Relaxed crystal structures

Fe4Co4PtGa (P4/mmm), relaxed in r2SCAN:
{"group": "P4/mmm", "cell": {"a": 2.856, "c": 14.743}, "sites": [["Ga", "1a", 0, 0, 0], ["Co", "2h", 0.5, 0.5, 0.1011], ["Fe", "2g", 0, 0, 0.191], ["Co", "2h", 0.5, 0.5, 0.2897], ["Fe", "2g", 0, 0, 0.3835], ["Pt", "1d", 0.5, 0.5, 0.5]]}

Co5Pt2Ga (Amm2), relaxed in r2SCAN:
{"group": "Amm2", "cell": {"a": 4.212, "b": 5.358, "c": 8.859}, "sites": [["Ga", "2a", 0, 0, 0], ["Co", "2a", 0, 0, 0.503], ["Pt", "4d", 0, 0.2496, 0.2524], ["Co", "2b", 0.5, 0, 0.1693], ["Co", "2b", 0.5, 0, 0.6716], ["Co", "4e", 0.5, 0.2428, 0.4344]]}

Co5Ir2Ga (Cmmm), relaxed in r2SCAN:
{"group": "Cmmm", "cell": {"a": 5.78, "b": 8.263, "c": 4.188}, "sites": [["Co", "2a", 0, 0, 0], ["Co", "4h", 0.2448, 0, 0.5], ["Co", "4j", 0, 0.2471, 0.5], ["Ir", "4e", 0.25, 0.25, 0], ["Ga", "2b", 0.5, 0, 0]]}

Co5Ir2Ga (Amm2), relaxed in r2SCAN:
{"group": "Amm2", "cell": {"a": 4.165, "b": 5.145, "c": 9.077}, "sites": [["Ir", "2a", 0, 0, 0], ["Ga", "2a", 0, 0, 0.5006], ["Co", "4d", 0, 0.2409, 0.2522], ["Co", "2b", 0.5, 0, 0.167], ["Ir", "2b", 0.5, 0, 0.6629], ["Co", "4e", 0.5, 0.2496, 0.4106]]}

FeCo4Pt2Ga (Amm2), relaxed in r2SCAN:
{"group": "Amm2", "cell": {"a": 4.231, "b": 5.121, "c": 9.323}, "sites": [["Pt", "2a", 0, 0, 0], ["Ga", "2a", 0, 0, 0.5063], ["Co", "4d", 0, 0.2333, 0.2601], ["Fe", "2b", 0.5, 0, 0.1601], ["Pt", "2b", 0.5, 0, 0.6594], ["Co", "4e", 0.5, 0.2379, 0.4007]]}
